Relaxed structures from a DFT study of N2 adsorbed on Ir(111) precovered with 13.6 F per nm²

They can include metastable forms and reference structures, such as a clean host or a free molecule. Learned potentials proposed many of the starting structures, and made any amorphous part.

A slab (F14Ir96N2), relaxed in rev-vdW-DF2 with the first 64 atoms held:
112
Lattice="10.9144 0 0 -5.4572 9.4522 0 0 0 27.5" pbc="T T F"
Ir 1.364 0.788 6
Ir 4.093 0.788 6
Ir 6.822 0.788 6
Ir 9.55 0.788 6
Ir 0 3.151 6
Ir 2.729 3.151 6
Ir 5.457 3.151 6
Ir 8.186 3.151 6
Ir -1.364 5.514 6
Ir 1.364 5.514 6
Ir 4.093 5.514 6
Ir 6.822 5.514 6
Ir -2.729 7.877 6
Ir 0 7.877 6
Ir 2.729 7.877 6
Ir 5.457 7.877 6
Ir 0 0 8.228
Ir 2.729 0 8.228
Ir 5.457 0 8.228
Ir 8.186 0 8.228
Ir -1.364 2.363 8.228
Ir 1.364 2.363 8.228
Ir 4.093 2.363 8.228
Ir 6.822 2.363 8.228
Ir -2.729 4.726 8.228
Ir 0 4.726 8.228
Ir 2.729 4.726 8.228
Ir 5.457 4.726 8.228
Ir -4.093 7.089 8.228
Ir -1.364 7.089 8.228
Ir 1.364 7.089 8.228
Ir 4.093 7.089 8.228
Ir 0 1.575 10.456
Ir 2.729 1.575 10.456
Ir 5.457 1.575 10.456
Ir 8.186 1.575 10.456
Ir -1.364 3.938 10.456
Ir 1.364 3.938 10.456
Ir 4.093 3.938 10.456
Ir 6.822 3.938 10.456
Ir -2.729 6.301 10.456
Ir 0 6.301 10.456
Ir 2.729 6.301 10.456
Ir 5.457 6.301 10.456
Ir -4.093 8.665 10.456
Ir -1.364 8.665 10.456
Ir 1.364 8.665 10.456
Ir 4.093 8.665 10.456
Ir 1.364 0.788 12.684
Ir 4.093 0.788 12.684
Ir 6.822 0.788 12.684
Ir 9.55 0.788 12.684
Ir 0 3.151 12.684
Ir 2.729 3.151 12.684
Ir 5.457 3.151 12.684
Ir 8.186 3.151 12.684
Ir -1.364 5.514 12.684
Ir 1.364 5.514 12.684
Ir 4.093 5.514 12.684
Ir 6.822 5.514 12.684
Ir -2.729 7.877 12.684
Ir 0 7.877 12.684
Ir 2.729 7.877 12.684
Ir 5.457 7.877 12.684
Ir 5.448 0.006 14.909
Ir 8.206 0.007 14.912
Ir -1.349 2.367 14.942
Ir 1.371 2.353 14.938
Ir 4.089 2.369 14.942
Ir 6.828 2.361 14.939
Ir -2.726 4.723 14.945
Ir -0.004 4.722 14.932
Ir 2.743 4.721 14.934
Ir 5.463 4.722 14.946
Ir -4.088 7.087 14.947
Ir -1.361 7.087 14.94
Ir 1.37 7.06 14.911
Ir 4.1 7.087 14.94
Ir -5.447 9.447 14.945
Ir -2.727 9.448 14.945
Ir 1.37 8.659 17.03
Ir 0.007 1.571 17.093
Ir 2.738 1.571 17.091
Ir 5.474 1.552 17.086
Ir 8.185 1.555 17.09
Ir -1.354 3.935 17.089
Ir 4.097 3.935 17.091
Ir 6.828 3.929 17.091
Ir -2.718 6.3 17.093
Ir 0.019 6.31 17.089
Ir 2.722 6.314 17.086
Ir 5.46 6.301 17.092
Ir -4.086 8.66 17.096
Ir -1.333 8.661 17.087
Ir 4.077 8.662 17.088
Ir 1.371 3.938 17.164
F 5.491 1.527 18.985
F 8.173 1.524 18.988
F 0.004 1.553 18.993
F 2.75 1.551 18.991
F -1.369 3.936 18.99
F 4.119 3.937 18.991
F 6.832 3.925 18.981
F -2.713 6.299 18.984
F 0.032 6.348 18.997
F 2.72 6.346 18.995
F 5.462 6.299 18.983
F -4.081 8.656 18.985
F -1.303 8.661 18.985
F 4.054 8.661 18.986
N 1.375 3.938 19.154
N 1.376 3.938 20.26

A slab (F14Ir96N2), relaxed in rev-vdW-DF2 with the first 64 atoms held:
112
Lattice="10.9144 0 0 -5.4572 9.4522 0 0 0 27.5" pbc="T T F"
Ir 1.364 0.788 6
Ir 4.093 0.788 6
Ir 6.822 0.788 6
Ir 9.55 0.788 6
Ir 0 3.151 6
Ir 2.729 3.151 6
Ir 5.457 3.151 6
Ir 8.186 3.151 6
Ir -1.364 5.514 6
Ir 1.364 5.514 6
Ir 4.093 5.514 6
Ir 6.822 5.514 6
Ir -2.729 7.877 6
Ir 0 7.877 6
Ir 2.729 7.877 6
Ir 5.457 7.877 6
Ir 0 0 8.228
Ir 2.729 0 8.228
Ir 5.457 0 8.228
Ir 8.186 0 8.228
Ir -1.364 2.363 8.228
Ir 1.364 2.363 8.228
Ir 4.093 2.363 8.228
Ir 6.822 2.363 8.228
Ir -2.729 4.726 8.228
Ir 0 4.726 8.228
Ir 2.729 4.726 8.228
Ir 5.457 4.726 8.228
Ir -4.093 7.089 8.228
Ir -1.364 7.089 8.228
Ir 1.364 7.089 8.228
Ir 4.093 7.089 8.228
Ir 0 1.575 10.456
Ir 2.729 1.575 10.456
Ir 5.457 1.575 10.456
Ir 8.186 1.575 10.456
Ir -1.364 3.938 10.456
Ir 1.364 3.938 10.456
Ir 4.093 3.938 10.456
Ir 6.822 3.938 10.456
Ir -2.729 6.301 10.456
Ir 0 6.301 10.456
Ir 2.729 6.301 10.456
Ir 5.457 6.301 10.456
Ir -4.093 8.665 10.456
Ir -1.364 8.665 10.456
Ir 1.364 8.665 10.456
Ir 4.093 8.665 10.456
Ir 1.364 0.788 12.684
Ir 4.093 0.788 12.684
Ir 6.822 0.788 12.684
Ir 9.55 0.788 12.684
Ir 0 3.151 12.684
Ir 2.729 3.151 12.684
Ir 5.457 3.151 12.684
Ir 8.186 3.151 12.684
Ir -1.364 5.514 12.684
Ir 1.364 5.514 12.684
Ir 4.093 5.514 12.684
Ir 6.822 5.514 12.684
Ir -2.729 7.877 12.684
Ir 0 7.877 12.684
Ir 2.729 7.877 12.684
Ir 5.457 7.877 12.684
Ir 5.46 0.002 14.944
Ir -1.353 2.363 14.944
Ir 1.368 2.351 14.935
Ir 4.095 2.358 14.942
Ir 6.825 2.359 14.945
Ir -2.726 4.723 14.946
Ir -0.002 4.725 14.929
Ir 2.738 4.709 14.9
Ir 5.464 4.721 14.94
Ir -4.084 7.086 14.946
Ir -1.366 7.088 14.945
Ir 1.355 7.089 14.907
Ir 4.113 7.096 14.914
Ir -2.722 9.448 14.949
Ir -5.451 9.451 14.945
Ir 2.734 9.451 14.939
Ir 2.73 6.291 17.026
Ir 0.008 1.573 17.089
Ir 2.734 1.576 17.093
Ir 5.462 1.572 17.092
Ir 8.193 1.567 17.09
Ir -1.352 3.938 17.089
Ir 6.823 3.936 17.089
Ir 4.085 3.953 17.086
Ir -2.723 6.298 17.095
Ir 0.029 6.295 17.085
Ir 5.441 6.297 17.09
Ir 1.382 8.638 17.087
Ir 4.089 8.641 17.092
Ir -4.089 8.658 17.097
Ir -1.353 8.658 17.093
Ir 1.382 3.954 17.172
F 0.007 1.557 18.99
F 2.742 1.561 18.993
F 5.467 1.57 18.982
F 8.195 1.563 18.981
F -1.363 3.939 18.99
F 6.825 3.935 18.979
F 4.09 3.981 18.997
F -2.72 6.295 18.985
F 0.045 6.307 18.996
F 5.418 6.296 18.989
F 1.397 8.614 18.985
F 4.075 8.608 18.989
F -4.087 8.654 18.987
F -1.347 8.656 18.983
N 1.388 3.958 19.162
N 1.389 3.96 20.268

A slab (F14Ir96N2), relaxed in rev-vdW-DF2 with the first 64 atoms held:
112
Lattice="10.9144 0 0 -5.4572 9.4522 0 0 0 27.5" pbc="T T F"
Ir 1.364 0.788 6
Ir 4.093 0.788 6
Ir 6.822 0.788 6
Ir 9.55 0.788 6
Ir 0 3.151 6
Ir 2.729 3.151 6
Ir 5.457 3.151 6
Ir 8.186 3.151 6
Ir -1.364 5.514 6
Ir 1.364 5.514 6
Ir 4.093 5.514 6
Ir 6.822 5.514 6
Ir -2.729 7.877 6
Ir 0 7.877 6
Ir 2.729 7.877 6
Ir 5.457 7.877 6
Ir 0 0 8.228
Ir 2.729 0 8.228
Ir 5.457 0 8.228
Ir 8.186 0 8.228
Ir -1.364 2.363 8.228
Ir 1.364 2.363 8.228
Ir 4.093 2.363 8.228
Ir 6.822 2.363 8.228
Ir -2.729 4.726 8.228
Ir 0 4.726 8.228
Ir 2.729 4.726 8.228
Ir 5.457 4.726 8.228
Ir -4.093 7.089 8.228
Ir -1.364 7.089 8.228
Ir 1.364 7.089 8.228
Ir 4.093 7.089 8.228
Ir 0 1.575 10.456
Ir 2.729 1.575 10.456
Ir 5.457 1.575 10.456
Ir 8.186 1.575 10.456
Ir -1.364 3.938 10.456
Ir 1.364 3.938 10.456
Ir 4.093 3.938 10.456
Ir 6.822 3.938 10.456
Ir -2.729 6.301 10.456
Ir 0 6.301 10.456
Ir 2.729 6.301 10.456
Ir 5.457 6.301 10.456
Ir -4.093 8.665 10.456
Ir -1.364 8.665 10.456
Ir 1.364 8.665 10.456
Ir 4.093 8.665 10.456
Ir 1.364 0.788 12.684
Ir 4.093 0.788 12.684
Ir 6.822 0.788 12.684
Ir 9.55 0.788 12.684
Ir 0 3.151 12.684
Ir 2.729 3.151 12.684
Ir 5.457 3.151 12.684
Ir 8.186 3.151 12.684
Ir -1.364 5.514 12.684
Ir 1.364 5.514 12.684
Ir 4.093 5.514 12.684
Ir 6.822 5.514 12.684
Ir -2.729 7.877 12.684
Ir 0 7.877 12.684
Ir 2.729 7.877 12.684
Ir 5.457 7.877 12.684
Ir 6.829 2.346 14.942
Ir 1.369 2.386 14.878
Ir 4.104 2.351 14.95
Ir 9.552 2.352 14.949
Ir -2.716 4.715 14.935
Ir 0.001 4.733 14.935
Ir 2.74 4.731 14.936
Ir 5.456 4.717 14.933
Ir -1.356 7.085 14.944
Ir 1.371 7.09 14.946
Ir 4.097 7.085 14.943
Ir 6.83 7.061 14.933
Ir -2.724 9.437 14.921
Ir 0.004 9.446 14.947
Ir 2.739 9.446 14.947
Ir 5.466 9.434 14.924
Ir 0.053 1.585 17.067
Ir 2.691 1.588 17.069
Ir 5.445 1.568 17.098
Ir 8.216 1.565 17.098
Ir -1.347 3.916 17.09
Ir 4.095 3.916 17.092
Ir 1.372 3.962 17.067
Ir -2.717 6.279 17.087
Ir 0.002 6.306 17.091
Ir 2.743 6.306 17.09
Ir 5.463 6.279 17.087
Ir -4.083 8.618 17.065
Ir -1.372 8.677 17.091
Ir 1.371 8.666 17.097
Ir 4.118 8.674 17.093
Ir 6.831 3.922 17.166
F 1.369 1.546 18.751
F 5.428 1.556 19.004
F 8.243 1.553 19.004
F -1.306 3.892 18.997
F 4.06 3.889 18.999
F 1.376 4.024 18.963
F -2.694 6.276 18.988
F 0.005 6.315 18.981
F 2.749 6.316 18.98
F 5.449 6.275 18.987
F -4.077 8.544 18.958
F -1.397 8.697 18.987
F 1.377 8.666 18.988
F 4.153 8.698 18.988
N 6.834 3.918 19.158
N 6.836 3.914 20.263
